Relaxed point defects in CaAl2O4 (P21/c)

Each is one defect in a periodic cell, named by the atoms that it adds and removes. Nearby atoms may have rearranged, and its site needn't be the most stable one. Unless it was free, the lattice is the bulk crystal's, which may come from another functional.

Fe in place of one Al atom (Al31Ca16FeO64, charge -2, atomic moments summing to 3.2 μB), loosely relaxed in r2SCAN:
112
Lattice="7.9374 -8.6045 -0.0152 -7.9374 -8.6045 0.0152 -7.0627 0 -10.2213" pbc="T T T"
O -13.357 -8.094 -9.934
O -4.963 -13.607 -9.82
O -11.163 -9.93 -9.766
O -5.399 -8.076 -9.845
O -4.925 -4.936 -9.817
O -3.254 -10.009 -9.626
O -5.919 -10.86 -9.509
O -5.925 -2.241 -9.505
Al -4.842 -9.571 -9.058
Al -12.757 -9.55 -9.124
Al -9.59 -9.456 -9.142
Al -1.669 -9.473 -9.092
Ca -7.205 -6.806 -8.941
Al -8.996 -3.834 -8.863
Ca -7.031 -15.428 -8.797
Al -5.749 -12.452 -8.763
Al -8.988 -12.394 -8.847
Al -5.805 -3.826 -8.786
Ca -11.486 -6.653 -8.664
Ca -3.531 -6.53 -8.739
O -7.404 -4.495 -8.55
O -7.391 -12.955 -8.38
O -9.446 -7.972 -8.179
O -9.153 -10.797 -8.09
O -1.17 -10.848 -8.104
O -1.8 -8.014 -8.12
O -10.045 -4.922 -7.975
O -2.1 -4.897 -8.01
O -12.306 -9.112 -7.527
O -5.395 -14.939 -7.352
O -4.557 -9.185 -7.36
O 0.673 -8.656 -7.257
O -5.018 -12.176 -7.162
O -5.523 -6.507 -7.237
O -5.137 -3.656 -7.151
O -7.191 -8.765 -6.829
Ca -3.12 -10.815 -6.602
Al -0.86 -8.11 -6.629
Ca -7.398 -11.124 -6.45
Al -8.8 -8.133 -6.536
Al -5.605 -8.108 -6.476
Ca -3.258 -2.114 -6.51
Ca 0.541 -10.823 -6.354
Al -1.778 -13.827 -6.29
Al -1.818 -5.227 -6.306
Al -4.945 -13.715 -6.243
Fe 2.465 -8.318 -6.192
Al -5.031 -5.149 -6.219
O -8.635 -6.528 -5.852
O -0.736 -6.531 -5.889
O -3.416 -5.647 -5.744
O -3.354 -14.158 -5.627
O -1.205 -12.338 -5.513
O -1.51 -9.317 -5.509
O -9.641 -9.235 -5.47
O -1.276 -3.731 -5.516
O -5.348 -7.945 -4.755
O -5.837 -13.389 -4.746
O -5.822 -4.919 -4.661
O 2.386 -7.6 -4.46
O -3.653 -11.478 -4.429
O -6.373 -10.674 -4.398
O -3.722 -2.958 -4.4
O 1.404 -10.83 -4.1
Al -2.049 -12.07 -3.993
Al -2.088 -3.456 -3.978
Al -5.271 -11.939 -3.934
Ca 0.509 -6.278 -3.914
Al -1.41 -9.131 -3.765
Al 1.778 -9.121 -3.761
Ca -7.641 -6.123 -3.763
Al -5.313 -3.429 -3.84
Al -9.4 -9.082 -3.746
Al -6.193 -9.077 -3.728
Ca -3.925 -6.361 -3.603
Ca -3.934 -14.893 -3.511
O -7.798 -8.464 -3.374
O 0.151 -8.537 -3.272
O -1.975 -13.533 -3.007
O -1.545 -10.72 -2.988
O -2.027 -4.923 -3.017
O -1.572 -2.077 -3
O -2.476 -16.583 -2.866
O -2.507 -8.054 -2.926
O -4.981 -12.351 -2.24
O -4.95 -3.802 -2.16
O -5.453 -9.266 -2.14
O 2.5 -9.254 -2.104
O -5.928 -6.429 -2.136
O 1.966 -6.363 -2.05
O 0.331 -12.819 -1.736
O 0.302 -4.093 -1.677
Ca -3.517 -10.696 -1.576
Ca 4.371 -10.706 -1.517
Al -1.282 -13.396 -1.376
Ca 0.221 -10.446 -1.427
Al -1.292 -4.778 -1.417
Al 1.906 -13.467 -1.317
Al 1.879 -4.768 -1.32
Ca 0.105 -1.789 -1.299
Al -5.386 -7.795 -1.17
Al 2.503 -7.771 -1.151
Al -2.197 -7.687 -1.223
Al 5.714 -7.663 -1.162
O -1.116 -6.394 -0.776
O -1.132 -14.994 -0.689
O -3.798 -7.242 -0.677
O 4.102 -7.229 -0.657
O -2.13 -12.258 -0.361
O -1.625 -9.166 -0.422
O 6.24 -9.171 -0.391
O -2.158 -3.663 -0.372

Fe in place of one Al atom (Al31Ca16FeO64, atomic moments summing to 4.7 μB), relaxed in r2SCAN:
112
Lattice="7.9374 -8.6045 -0.0152 -7.9374 -8.6045 0.0152 -7.0627 0 -10.2213" pbc="T T T"
O -4.932 -13.577 -9.846
O -13.321 -8.043 -9.806
O -4.967 -4.978 -9.846
O -5.449 -8.042 -9.714
O -11.164 -9.962 -9.58
O -3.256 -9.915 -9.623
O -5.926 -10.83 -9.471
O -5.919 -2.212 -9.478
Al -9.557 -9.445 -9.094
Al -1.649 -9.43 -9.113
Al -12.762 -9.534 -9.023
Al -4.846 -9.548 -8.999
Ca -7.171 -15.379 -8.901
Al -8.961 -12.398 -8.876
Ca -7.207 -6.739 -8.873
Al -8.984 -3.788 -8.868
Al -5.764 -12.438 -8.808
Al -5.768 -3.818 -8.807
Ca -11.436 -6.541 -8.716
Ca -3.518 -6.525 -8.719
O -7.378 -13.05 -8.487
O -7.389 -4.399 -8.457
O -1.563 -7.951 -8.16
O -9.053 -10.806 -8.097
O -1.166 -10.797 -8.115
O -9.481 -7.962 -8.141
O -2.091 -13.483 -8.001
O -2.095 -4.858 -8.008
O -12.465 -9.17 -7.325
O -4.533 -9.189 -7.304
O -5.488 -15.108 -7.23
O -5.063 -12.265 -7.189
O -5.503 -6.506 -7.219
O -5.056 -3.664 -7.192
O 0.757 -8.733 -6.875
O -7.183 -8.746 -6.816
Ca -3.121 -10.842 -6.594
Ca -3.121 -2.238 -6.624
Ca 0.54 -11.08 -6.462
Al -8.797 -8.132 -6.513
Al -0.859 -8.126 -6.543
Al 2.346 -8.099 -6.474
Ca -7.374 -11.077 -6.416
Al -5.596 -8.099 -6.441
Al -1.793 -13.841 -6.301
Al -1.79 -5.232 -6.314
Al -4.991 -13.745 -6.233
Al -4.988 -5.144 -6.233
O -0.694 -6.517 -5.882
O -8.638 -6.522 -5.85
O -3.389 -14.26 -5.733
O -3.383 -5.662 -5.744
O -1.235 -12.347 -5.52
O -9.634 -9.273 -5.482
O -1.676 -9.273 -5.502
O -1.225 -3.747 -5.52
O -5.839 -13.451 -4.716
O -5.379 -7.931 -4.71
O 2.562 -7.949 -4.741
O -5.831 -4.871 -4.711
O -3.671 -11.551 -4.467
O -3.673 -2.952 -4.492
O -6.367 -10.685 -4.354
O 1.566 -10.712 -4.421
Al -2.064 -12.07 -3.986
Al -2.069 -3.465 -3.995
Al -5.274 -11.97 -3.916
Al -5.272 -3.378 -3.931
Al -9.413 -9.118 -3.753
Al -1.463 -9.113 -3.771
Ca -7.607 -6.144 -3.792
Ca 0.306 -6.127 -3.83
Al -6.208 -9.08 -3.683
Al 1.721 -9.113 -3.74
Ca -3.937 -14.979 -3.607
Ca -3.937 -6.366 -3.604
O -7.826 -8.476 -3.358
O 0.127 -8.473 -3.389
O -1.983 -13.556 -3.038
O -1.559 -10.706 -2.994
O -1.984 -4.949 -3.043
O -1.572 -2.106 -2.992
O -2.518 -8.034 -2.887
O 5.4 -8.049 -2.891
O -4.979 -12.311 -2.212
O 1.993 -6.331 -2.205
O -4.954 -3.763 -2.238
O 2.412 -9.378 -2.124
O -5.512 -9.25 -2.06
O -5.932 -6.41 -2.115
O 0.333 -12.766 -1.748
O 0.302 -4.139 -1.721
Ca -3.552 -10.665 -1.499
Ca 4.378 -10.694 -1.515
Al -1.277 -13.385 -1.42
Al 1.914 -13.42 -1.357
Al -1.302 -4.776 -1.415
Al 1.891 -4.778 -1.353
Ca 0.116 -10.449 -1.313
Ca 0.125 -1.821 -1.322
Al -2.219 -7.671 -1.187
Al 5.749 -7.666 -1.208
Al -5.426 -7.764 -1.115
Fe 2.487 -7.783 -1.134
O -1.082 -14.995 -0.766
O -1.132 -6.382 -0.741
O -3.82 -7.25 -0.628
O 4.174 -7.164 -0.621
O -2.109 -12.241 -0.387
O -1.664 -9.164 -0.404
O 6.273 -9.16 -0.41
O -2.144 -3.644 -0.376

Fe in place of one Al atom (Al31Ca16FeO64, charge +2, atomic moments summing to 2.8 μB), loosely relaxed in r2SCAN:
112
Lattice="7.9374 -8.6045 -0.0152 -7.9374 -8.6045 0.0152 -7.0627 0 -10.2213" pbc="T T T"
O -4.924 -13.585 -9.859
O -4.97 -4.999 -9.853
O -5.371 -8.055 -9.813
O -13.318 -8.012 -9.773
O -5.905 -10.829 -9.455
O -11.179 -9.992 -9.457
O -3.204 -9.962 -9.543
O -5.95 -2.241 -9.538
Al -12.816 -9.562 -9.121
Al -9.554 -9.434 -9.059
Al -1.583 -9.446 -9.116
Ca -7.244 -15.366 -9.023
Al -4.817 -9.537 -9.01
Al -8.931 -12.397 -8.877
Ca -7.13 -6.761 -8.9
Al -8.933 -3.766 -8.853
Al -5.76 -12.446 -8.822
Ca -11.347 -6.452 -8.778
Al -5.759 -3.832 -8.823
Ca -3.493 -6.509 -8.748
O -7.361 -13.098 -8.527
O -7.363 -4.421 -8.414
O -1.432 -7.945 -8.182
O -9.005 -10.804 -8.1
O -1.052 -10.774 -8.088
O -9.543 -7.947 -8.121
O -2.091 -13.409 -7.979
O -2.076 -4.841 -7.999
O -4.539 -9.193 -7.302
O -4.676 -0.628 -7.35
O -5.068 -12.343 -7.198
O -5.452 -6.502 -7.24
O -5.021 -3.65 -7.222
O -5.608 -15.173 -7.09
O -7.184 -8.698 -6.872
O 0.777 -8.816 -6.817
Ca -3.104 -10.862 -6.652
Ca -3.042 -2.329 -6.671
Al -8.8 -8.112 -6.519
Al -0.907 -8.098 -6.514
Ca 0.592 -11.304 -6.403
Ca -7.382 -11.011 -6.385
Fe 2.312 -8.156 -6.417
Al -5.59 -8.085 -6.444
Al -1.806 -13.848 -6.292
Al -1.759 -5.231 -6.306
Al -4.953 -5.135 -6.252
Al -4.982 -13.718 -6.138
O -0.647 -6.512 -5.875
O -3.406 -14.349 -5.767
O -8.64 -6.512 -5.846
O -3.356 -5.664 -5.743
O -1.247 -12.36 -5.503
O -9.621 -9.29 -5.511
O -1.703 -9.257 -5.506
O -1.21 -3.742 -5.514
O -5.861 -4.808 -4.772
O -5.419 -7.906 -4.705
O 2.507 -7.87 -4.724
O -5.845 -13.468 -4.649
O -3.698 -11.615 -4.532
O -3.668 -2.964 -4.549
O 1.616 -10.651 -4.426
O -6.369 -10.675 -4.318
Al -2.086 -12.047 -3.988
Al -2.08 -3.465 -3.998
Al -5.284 -11.96 -3.884
Al -5.253 -3.357 -3.948
Al -9.436 -9.109 -3.772
Al -1.493 -9.096 -3.768
Ca -7.589 -6.153 -3.816
Al -6.219 -9.063 -3.658
Ca 0.255 -6.069 -3.741
Al 1.679 -9.109 -3.647
Ca -3.937 -6.363 -3.609
Ca -3.896 -14.852 -3.509
O 0.101 -8.437 -3.429
O -7.848 -8.484 -3.345
O -2.003 -13.526 -3.036
O -1.601 -10.684 -2.992
O -2.005 -4.944 -3.035
O -1.615 -2.095 -3.001
O -2.531 -8.014 -2.881
O 5.365 -8.026 -2.939
O -4.956 -3.733 -2.253
O -4.948 -12.348 -2.197
O 2.438 -9.244 -2.082
O -5.933 -6.39 -2.127
O 2.009 -6.416 -2.14
O -5.527 -9.242 -2.024
O 0.315 -4.203 -1.796
O 0.327 -12.757 -1.746
Ca 4.373 -10.684 -1.481
Al -1.284 -13.372 -1.431
Al 1.915 -13.399 -1.375
Ca -3.566 -10.665 -1.449
Al -1.303 -4.78 -1.412
Al 1.899 -4.823 -1.362
Ca 0.077 -1.865 -1.387
Ca 0.034 -10.48 -1.228
Al -2.235 -7.663 -1.181
Al 5.703 -7.684 -1.242
Al 2.513 -7.762 -1.122
Al -5.445 -7.734 -1.114
O -1.145 -14.993 -0.8
O -1.146 -6.381 -0.725
O -3.835 -7.251 -0.621
O 4.12 -7.241 -0.649
O -2.079 -12.206 -0.385
O -1.714 -9.163 -0.389
O 6.278 -9.158 -0.44
O -2.08 -3.613 -0.364
